Relaxed crystal structures

Gd2Re2Ge2C (C2/m), relaxed in r2SCAN:
{"group": "C2/m", "cell": {"a": 10.871, "b": 4.03, "c": 7.036, "beta": 125.57}, "sites": [["Gd", "4i", 0.4302, 0, 0.7066], ["Re", "4i", 0.2039, 0, 0.0791], ["Ge", "4i", 0.146, 0, 0.6756], ["C", "2a", 0, 0, 0]]}

Ta5GeC4 (P-6m2), relaxed in r2SCAN:
{"group": "P-6m2", "cell": {"a": 3.136, "c": 14.403}, "sites": [["Ta", "1a", 0, 0, 0], ["C", "2h", "1/3", "2/3", 0.0941], ["Ta", "2i", "2/3", "1/3", 0.1821], ["C", "2g", 0, 0, 0.2723], ["Ta", "2h", "1/3", "2/3", 0.3566], ["Ge", "1f", "2/3", "1/3", 0.5]]}

Ta4WGeC4 (P-6m2), relaxed in r2SCAN:
{"group": "P-6m2", "cell": {"a": 3.112, "c": 14.439}, "sites": [["W", "1a", 0, 0, 0], ["C", "2h", "1/3", "2/3", 0.0898], ["Ta", "2i", "2/3", "1/3", 0.1843], ["C", "2g", 0, 0, 0.2708], ["Ta", "2h", "1/3", "2/3", 0.3546], ["Ge", "1f", "2/3", "1/3", 0.5]]}

V2W3GeC4 (P-6m2), no spin, relaxed in r2SCAN:
{"group": "P-6m2", "cell": {"a": 2.953, "c": 14.413}, "sites": [["W", "1a", 0, 0, 0], ["C", "2h", "1/3", "2/3", 0.0962], ["W", "2g", 0, 0, 0.1959], ["C", "2h", "1/3", "2/3", 0.2872], ["V", "2i", "2/3", "1/3", 0.3642], ["Ge", "1b", 0, 0, 0.5]]}

Ta5GeC4 (R3m), relaxed in r2SCAN:
{"group": "R3m", "cell": {"a": 3.152, "c": 42.845}, "sites": [["Ta", "3a", 0, 0, 0], ["Ta", "3a", 0, 0, 0.7273], ["Ta", "3a", 0, 0, 0.2732], ["Ta", "3a", 0, 0, 0.4518], ["Ta", "3a", 0, 0, 0.5475], ["C", "3a", 0, 0, 0.3637], ["C", "3a", 0, 0, 0.6364], ["C", "3a", 0, 0, 0.0908], ["C", "3a", 0, 0, 0.9095], ["Ge", "3a", 0, 0, 0.8327]]}

Ta3W2GeC4 (P-6m2), no spin, relaxed in r2SCAN:
{"group": "P-6m2", "cell": {"a": 3.117, "c": 14.199}, "sites": [["Ta", "1a", 0, 0, 0], ["C", "2h", "1/3", "2/3", 0.0967], ["Ta", "2i", "2/3", "1/3", 0.1863], ["C", "2g", 0, 0, 0.2788], ["W", "2h", "1/3", "2/3", 0.3578], ["Ge", "1f", "2/3", "1/3", 0.5]]}

Ta4GeB4C (R3m), relaxed in r2SCAN:
{"group": "R3m", "cell": {"a": 3.128, "c": 39.014}, "sites": [["C", "3a", 0, 0, 0], ["Ta", "3a", 0, 0, 0.3676], ["Ta", "3a", 0, 0, 0.4492], ["Ta", "3a", 0, 0, 0.6322], ["Ta", "3a", 0, 0, 0.5508], ["B", "3a", 0, 0, 0.0764], ["B", "3a", 0, 0, 0.7426], ["B", "3a", 0, 0, 0.9234], ["B", "3a", 0, 0, 0.2575], ["Ge", "3a", 0, 0, 0.1666]]}

V4GeB4C (R3m), relaxed in r2SCAN:
{"group": "R3m", "cell": {"a": 2.992, "c": 36.078}, "sites": [["C", "3a", 0, 0, 0], ["V", "3a", 0, 0, 0.3647], ["V", "3a", 0, 0, 0.4471], ["V", "3a", 0, 0, 0.6353], ["V", "3a", 0, 0, 0.5528], ["B", "3a", 0, 0, 0.0753], ["B", "3a", 0, 0, 0.7416], ["B", "3a", 0, 0, 0.9243], ["B", "3a", 0, 0, 0.2587], ["Ge", "3a", 0, 0, 0.1666]]}

Ta5GeC4 (R-3m), no spin, relaxed in r2SCAN:
{"group": "R-3m", "cell": {"a": 3.146, "c": 43.607}, "sites": [["Ta", "3a", 0, 0, 0], ["Ta", "6c", 0, 0, 0.3931], ["Ta", "6c", 0, 0, 0.7826], ["C", "6c", 0, 0, 0.6963], ["C", "6c", 0, 0, 0.0895], ["Ge", "3b", 0, 0, 0.5]]}

Ta4VGeC4 (P3m1), no spin, relaxed in r2SCAN:
{"group": "P3m1", "cell": {"a": 3.109, "c": 14.154}, "sites": [["Ta", "1a", 0, 0, 0], ["C", "1b", "1/3", "2/3", 0.0956], ["C", "1b", "1/3", "2/3", 0.9033], ["Ta", "1c", "2/3", "1/3", 0.1854], ["Ta", "1c", "2/3", "1/3", 0.812], ["C", "1a", 0, 0, 0.278], ["C", "1a", 0, 0, 0.7196], ["Ta", "1b", "1/3", "2/3", 0.3654], ["V", "1b", "1/3", "2/3", 0.6473], ["Ge", "1c", "2/3", "1/3", 0.5131]]}

Ta4VGeC4 (P3m1), relaxed in r2SCAN:
{"group": "P3m1", "cell": {"a": 3.109, "c": 14.172}, "sites": [["Ta", "1a", 0, 0, 0], ["C", "1b", "1/3", "2/3", 0.0954], ["C", "1b", "1/3", "2/3", 0.9033], ["Ta", "1c", "2/3", "1/3", 0.1851], ["Ta", "1c", "2/3", "1/3", 0.8122], ["C", "1a", 0, 0, 0.2775], ["C", "1a", 0, 0, 0.72], ["Ta", "1b", "1/3", "2/3", 0.3648], ["V", "1b", "1/3", "2/3", 0.6472], ["Ge", "1c", "2/3", "1/3", 0.5124]]}
